Relaxed structures: amorphous C57N19Si16B8 at 2.788 g/cm³

A learned potential made each cell by melting and quenching, and DFT then relaxed it at 0 K.

A cell of the glass, at a fixed density (B8C58N20Si16), relaxed in r2SCAN+rVV10:
102
Lattice="9.6582 0 0 0 9.6582 0 0 0 9.6582" pbc="T T T"
C 0.936 2.29 0
Si 3.014 7.793 0.106
C 7.585 2.157 0.191
C 4.972 1.284 0.446
C 6.075 2.301 0.461
B 9.513 6.68 0.471
N 8.18 9.203 0.49
Si 1.947 0.917 0.599
C 3.606 1.832 0.763
C 8.158 3.452 0.814
C 5.848 3.609 0.83
B 8.069 0.887 1.05
C 7.101 4.342 0.952
N 1.119 7.179 1.027
C 0.979 3.258 1.07
C 8.109 6.741 1.142
C 3.472 3.176 1.167
C 4.574 4.085 1.24
C 7.094 5.74 1.214
C 7.652 8.125 1.29
C 5.675 6.257 1.452
C 2.217 3.722 1.613
C 9.39 3.709 1.567
C 4.468 5.403 1.717
Si 5.216 9.63 1.929
C 6.525 8.368 2.011
N 3.628 8.743 1.979
N 1.361 0.603 2.235
C 1.248 7.632 2.22
C 3.255 5.872 2.392
N 8.151 1.115 2.49
C 2.216 4.874 2.451
C 6.017 7.142 2.594
B 2.799 7.472 2.806
C 9.39 4.173 2.933
C 0.111 8.121 3.047
Si 9.553 0.358 3.148
B 6.958 1.823 3.097
N 5.671 1.074 3.203
Si 2.648 9.654 3.211
C 1.086 4.806 3.486
C 6.97 3.326 3.557
C 8.294 3.977 3.825
C 5.802 4.085 3.901
C 6.133 6.701 3.881
N 4.526 3.481 4.05
C 9.478 7.217 4.004
N 2.608 8.258 4.144
N 3.087 1.302 4.207
C 5.601 5.437 4.305
C 0.696 6.042 4.345
Si 4.697 1.833 4.375
B 3.52 4.341 4.642
C 1.823 3.982 4.717
N 0.3 1.056 4.766
Si 1.736 2.048 4.996
C 4.367 5.626 4.99
C 6.207 7.702 4.956
C 8.589 7.447 5.104
C 8.437 4.363 5.18
C 7.432 8.411 5.155
Si 2.228 7.16 5.359
C 9.61 5.352 5.497
C 7.426 0.043 5.621
C 4.029 6.842 5.58
C 5.02 7.945 5.684
C 1.148 4.541 5.931
C 5.633 2.022 6.138
C 8.863 6.539 6.087
Si 8.982 0.785 6.204
C 7.524 4.04 6.226
C 6.225 0.547 6.329
C 4.963 9.275 6.262
C 6.322 3.258 6.567
C 3.899 0.461 6.809
C 4.356 1.856 6.837
C 2.463 0.488 6.87
C 2.037 1.904 6.875
N 1.589 7.398 6.931
C 3.282 2.739 7.099
N 8.803 2.122 7.332
C 1.608 4.428 7.27
C 3.055 4.063 7.482
N 7.549 4.761 7.456
N 9.37 9.257 7.485
B 6.121 4.438 7.616
Si 1.372 8.936 7.646
Si 8.244 6.268 7.739
C 6.713 0.595 7.857
Si 0.667 2.663 7.941
Si 1.468 6.086 8.049
B 7.648 1.851 8.226
B 3.803 5.212 8.266
N 5.235 5.374 8.294
N 7.144 7.417 8.322
Si 7.935 8.967 8.42
Si 5.046 0.144 8.581
N 9.605 6.245 8.793
N 2.908 6.186 8.958
Si 5.704 6.867 9.131
N 4.607 8.195 9.082
N 2.005 9.11 9.262

A cell of the glass, at a fixed density (B8C56N18Si16), relaxed in r2SCAN+rVV10:
98
Lattice="9.5461 0 0 0 9.5461 0 0 0 9.5461" pbc="T T T"
C 6.697 1.504 0.038
N 2.749 0.731 0.1
Si 7.468 6.829 0.135
C 4.26 7.787 0.149
Si 2.634 8.618 0.275
C 0.268 6.854 0.643
C 0.031 2.244 0.662
C 6.227 3.7 0.82
Si 7.276 9.505 0.772
C 5.439 5.857 0.915
C 9.126 9.334 0.947
C 6.272 2.349 1.045
N 2.874 3.502 1.109
C 0.225 0.954 1.218
C 0.129 4.487 1.173
Si 2.769 1.881 1.446
C 4.681 7.049 1.438
C 0.266 8.108 1.432
C 0.477 5.797 1.531
C 5.656 4.716 1.633
C 0.246 3.191 1.692
N 7.588 6.946 1.906
C 1.747 8.306 1.897
C 3.556 6.439 2.294
N 6.32 9.448 2.255
C 1.224 1.189 2.35
C 2.273 6.991 2.383
Si 5.699 1.5 2.519
B 8.718 7.712 2.472
N 3.96 1.255 2.6
C 1.237 6.091 2.702
C 0.466 2.447 2.883
C 4.998 4.462 2.861
C 3.771 5.203 2.945
B 6.954 6.119 3.036
Si 5.386 8.204 3.015
C 1.797 9.462 3.074
B 3.348 0.232 3.374
C 7.814 3.526 3.445
C 7.783 4.894 3.583
C 6.602 2.707 3.727
C 2.774 4.639 3.743
C 1.47 5.152 3.709
C 8.954 2.616 3.763
C 5.369 3.509 3.765
N 8.815 8.203 3.781
N 6.098 6.938 3.919
N 4.217 8.975 4.277
Si 0.617 9.005 4.49
C 3.064 3.621 4.639
C 0.511 4.807 4.641
C 8.697 5.385 4.683
C 8.562 1.733 4.756
C 4.446 3.144 4.783
C 7.126 1.87 4.927
Si 8.682 7.237 5.173
N 9.522 0.861 5.296
C 4.78 1.927 5.647
C 0.903 3.93 5.639
C 2.207 3.446 5.722
Si 5.949 6.822 5.653
C 6.197 1.466 5.829
N 0.662 7.734 5.829
Si 3.957 0.25 5.901
B 8.087 5.202 6.097
N 7.335 7.854 6.147
C 4.824 3.362 6.196
C 6.596 5.336 6.386
B 6.114 3.925 6.703
N 2.41 0.582 6.76
C 0.104 3.702 6.794
Si 0.686 1.007 6.875
N 4.749 6.771 7.012
Si 3.31 3.804 7.129
C 6.366 0.871 7.205
C 9.067 4.932 7.171
Si 7.595 9.013 7.389
C 4.977 0.102 7.58
C 0.24 2.605 7.638
B 5.791 5.954 7.613
Si 0.586 7.855 7.591
N 9.264 9.34 7.736
C 6.596 3.306 8.011
Si 3.417 1.118 8.156
C 6.652 1.941 8.258
Si 3.474 6.711 8.279
N 2.12 7.79 8.343
N 3.522 2.745 8.374
N 3.115 5.034 8.371
C 9.211 5.297 8.472
B 5.265 8.55 8.743
C 9.184 6.697 8.88
C 9.508 2.898 8.985
N 6.782 8.354 8.989
C 6.504 4.19 9.106
C 6.151 5.644 9.107
B 3.141 3.776 9.342
C 9.461 4.287 9.354

A cell of the glass, at a fixed density (B8C56N18Si16), relaxed in r2SCAN+rVV10:
98
Lattice="9.5461 0 0 0 9.5461 0 0 0 9.5461" pbc="T T T"
N 8.176 0.049 0.009
C 2.545 0.667 0.274
Si 0.185 0.793 0.334
C 7.93 4.804 0.295
C 3.88 1.06 0.372
Si 7.591 8.014 0.413
C 2.171 3.835 0.572
N 9.357 2.421 0.74
N 5.859 7.933 0.725
C 2.807 7.293 0.902
B 0.85 3.345 1.105
C 0.365 6.725 1.072
C 4.361 4.388 1.27
C 1.705 0.603 1.448
C 7.649 5.536 1.446
Si 5.99 2.422 1.598
C 8.507 6.818 1.64
C 1.566 7.13 1.609
C 2.967 4.271 1.667
C 4.548 1.146 1.767
Si 5.459 8.961 1.992
C 5.521 4.131 2.236
Si 8.801 2.604 2.381
B 3.272 7.654 2.397
C 6.602 5.281 2.467
N 7.261 1.98 2.558
C 2.088 1.068 2.689
B 0.805 4.021 2.677
N 6.931 8.972 2.8
C 2.237 4.534 2.904
N 1.953 7.359 2.969
C 3.547 1.384 3.059
N 4.423 8.102 3.069
Si 7.867 7.545 3.271
N 9.384 1.296 3.388
N 9.14 3.914 3.436
C 4.962 3.615 3.605
C 6.641 6.124 3.604
Si 7.766 0.642 3.667
C 1.111 1.106 3.711
C 3.779 2.769 3.761
Si 1.801 5.935 3.973
C 3.768 0.463 4.295
N 8.752 8.607 4.274
C 4.394 8.791 4.301
B 8.826 4.627 4.68
B 4.885 4.662 4.734
N 0.176 5.751 4.704
C 5.808 5.917 4.849
C 2.963 3.232 4.892
N 6.741 1.313 5.038
C 1.562 1.182 5.126
Si 6.259 3.017 5.181
C 2.899 0.603 5.403
C 1.824 2.637 5.436
C 3.669 4.285 5.647
N 2.218 6.314 5.628
C 4.938 8.291 5.568
C 5.052 6.871 5.684
C 7.626 4.262 5.845
B 0.749 6.37 5.878
Si 9.158 8.726 5.89
Si 6.316 0.074 6.08
C 6.759 5.497 6.232
C 0.651 0.71 6.307
C 4.95 3.797 6.326
C 0.904 3.068 6.392
C 3.052 5.444 6.447
N 7.598 8.722 6.616
C 2.955 0.232 6.73
C 9.496 1.976 6.708
N 9.513 7.219 6.715
C 4.392 6.172 6.883
Si 7.799 7.003 7.001
C 5.458 5.023 7.131
C 0.914 4.211 7.227
C 1.715 0.446 7.374
C 8.335 2.182 7.381
Si 4.325 8.839 7.361
C 7.997 3.656 7.482
N 5.651 0.576 7.674
C 2.181 4.941 7.657
C 9.239 4.389 7.883
C 4.154 7.135 8.125
Si 7.271 1.109 8.496
Si 4.712 2.078 8.544
C 5.648 4.839 8.639
N 7.276 7.078 8.563
C 1.565 0.568 8.715
C 1.866 6.028 8.687
B 6.971 3.922 8.859
B 2.968 4.183 8.851
C 9.093 5.143 9.04
Si 5.693 6.691 9.082
C 2.935 6.894 9.093
N 6.37 2.421 9.35
C 4.43 4.396 9.379
C 0.602 6.016 9.413

A cell of the glass, at a fixed density (B8C58N20Si16), relaxed in r2SCAN+rVV10:
102
Lattice="9.6582 0 0 0 9.6582 0 0 0 9.6582" pbc="T T T"
N 7.048 1.401 0.014
N 4.132 4.873 0.004
Si 6.62 9.412 0.203
C 6.588 4.196 0.268
B 8.043 4.505 0.26
Si 3.076 6.122 0.276
N 1.439 5.632 0.429
Si 0.175 6.773 0.401
Si 8.622 1.773 0.507
Si 5.94 2.583 0.562
N 9.044 3.478 0.702
C 2.765 9.053 0.895
Si 0.983 4.068 0.965
C 2.067 0.496 1.314
N 8.926 0.678 1.856
C 3.37 6.865 1.907
N 6.706 8.812 1.853
N 9.349 7.403 1.955
C 3.096 8.187 1.959
C 6 1.994 2.399
Si 8.365 8.812 2.399
C 1.881 0.348 2.73
N 1.204 4.251 2.758
B 5.881 9.278 2.983
C 5.301 1.04 3.137
B 9.299 1.373 3.066
C 2.591 8.825 3.095
C 7.043 2.7 3.187
B 2.557 4.58 3.201
C 4.801 5.461 3.196
C 3.419 6.063 3.159
C 4.907 4.071 3.341
C 8.394 2.514 3.443
C 6.026 6.1 3.446
Si 9.076 6.812 3.519
C 0.983 0.85 3.627
C 6.349 3.849 3.555
C 7.022 5.082 3.622
C 3.601 3.538 3.676
N 8.433 5.237 3.738
Si 9.54 3.815 3.858
C 2.414 8.099 4.22
N 8.532 8.282 4.168
B 4.355 1.206 4.296
C 3.318 2.346 4.336
C 5.818 8.478 4.315
C 3.021 6.86 4.352
C 5.909 7.149 4.412
C 1.429 0.67 5.043
C 2.141 2.061 5.269
C 2.032 8.954 5.385
C 0.861 2.928 5.506
C 4.477 0.369 5.653
B 8.173 8.6 5.721
C 5.725 9.138 5.687
C 3.352 6.553 5.821
C 5.731 6.569 5.85
C 0.261 0.729 5.932
C 7.046 0.152 5.992
C 9.489 1.987 6.046
C 4.54 5.686 6.016
C 3.39 9.05 5.96
C 3.893 7.871 6.247
C 0.97 8.214 6.179
C 7.068 1.542 6.349
B 3.279 2.405 6.322
C 6.937 5.92 6.333
C 8.231 2.454 6.448
C 0.908 4.091 6.366
C 2.106 6.036 6.403
C 0.907 6.818 6.363
C 5.823 2.303 6.526
C 4.545 4.445 6.536
C 6.945 4.536 6.521
C 5.325 7.87 6.547
C 9.557 9.114 6.507
C 4.55 1.531 6.636
C 5.781 3.698 6.56
C 8.171 3.861 6.574
C 9.332 4.729 6.583
C 9.311 6.139 6.595
C 8.033 6.869 6.603
C 2.113 4.683 6.697
C 3.277 3.82 6.995
N 2.541 0.519 8.261
Si 4.263 0.9 8.361
Si 4.938 7.684 8.35
Si 9.26 9.205 8.379
Si 7.545 6.885 8.549
N 3.309 7.213 8.617
Si 3.466 3.526 8.933
Si 2.33 8.566 8.905
N 9.644 1.119 8.963
N 5.947 6.524 9.02
N 0.699 8.048 9.022
N 7.8 8.548 8.969
N 5.135 9.245 9.035
Si 1.606 1.411 9.44
N 4.486 2.236 9.371
N 8.53 5.845 9.454
N 1.956 3.072 9.623
B 5.584 5.204 9.556
